Relaxed crystal structures

ScPd (Pm-3m), relaxed in r2SCAN:
{"group": "Pm-3m", "cell": {"a": 3.294}, "sites": [["Sc", "1a", 0, 0, 0], ["Pd", "1b", 0.5, 0.5, 0.5]]}

ScPd2Al (Fm-3m), relaxed in r2SCAN:
{"group": "Fm-3m", "cell": {"a": 6.342}, "sites": [["Sc", "4a", 0, 0, 0], ["Al", "4b", 0.5, 0.5, 0.5], ["Pd", "8c", 0.25, 0.25, 0.25]]}

ScPd2Sn (Fm-3m), relaxed in r2SCAN:
{"group": "Fm-3m", "cell": {"a": 6.539}, "sites": [["Sc", "4a", 0, 0, 0], ["Sn", "4b", 0.5, 0.5, 0.5], ["Pd", "8c", 0.25, 0.25, 0.25]]}

ScPd2In (Fm-3m), relaxed in r2SCAN:
{"group": "Fm-3m", "cell": {"a": 6.531}, "sites": [["Sc", "4a", 0, 0, 0], ["In", "4b", 0.5, 0.5, 0.5], ["Pd", "8c", 0.25, 0.25, 0.25]]}

ScPd2Cd (Fm-3m), relaxed in r2SCAN:
{"group": "Fm-3m", "cell": {"a": 6.508}, "sites": [["Sc", "4a", 0, 0, 0], ["Cd", "4b", 0.5, 0.5, 0.5], ["Pd", "8c", 0.25, 0.25, 0.25]]}

ScPd2Zn (Fm-3m), relaxed in r2SCAN:
{"group": "Fm-3m", "cell": {"a": 6.317}, "sites": [["Sc", "4a", 0, 0, 0], ["Zn", "4b", 0.5, 0.5, 0.5], ["Pd", "8c", 0.25, 0.25, 0.25]]}

ScPd2Hg (Fm-3m), relaxed in r2SCAN:
{"group": "Fm-3m", "cell": {"a": 6.523}, "sites": [["Sc", "4a", 0, 0, 0], ["Hg", "4b", 0.5, 0.5, 0.5], ["Pd", "8c", 0.25, 0.25, 0.25]]}

ScMgPd2 (Fm-3m), relaxed in r2SCAN:
{"group": "Fm-3m", "cell": {"a": 6.461}, "sites": [["Sc", "4a", 0, 0, 0], ["Mg", "4b", 0.5, 0.5, 0.5], ["Pd", "8c", 0.25, 0.25, 0.25]]}

ScPd2Pb (Fm-3m), relaxed in r2SCAN:
{"group": "Fm-3m", "cell": {"a": 6.638}, "sites": [["Sc", "4a", 0, 0, 0], ["Pb", "4b", 0.5, 0.5, 0.5], ["Pd", "8c", 0.25, 0.25, 0.25]]}

ScPd2Tl (Fm-3m), relaxed in r2SCAN:
{"group": "Fm-3m", "cell": {"a": 6.587}, "sites": [["Sc", "4a", 0, 0, 0], ["Tl", "4b", 0.5, 0.5, 0.5], ["Pd", "8c", 0.25, 0.25, 0.25]]}

ScPd6Al (Fm-3m), relaxed in r2SCAN:
{"group": "Fm-3m", "cell": {"a": 7.844}, "sites": [["Sc", "4a", 0, 0, 0], ["Al", "4b", 0.5, 0.5, 0.5], ["Pd", "24d", 0, 0.25, 0.25]]}

ScPd6Bi (Fm-3m), relaxed in r2SCAN:
{"group": "Fm-3m", "cell": {"a": 8.066}, "sites": [["Sc", "4a", 0, 0, 0], ["Bi", "4b", 0.5, 0.5, 0.5], ["Pd", "24d", 0, 0.25, 0.25]]}
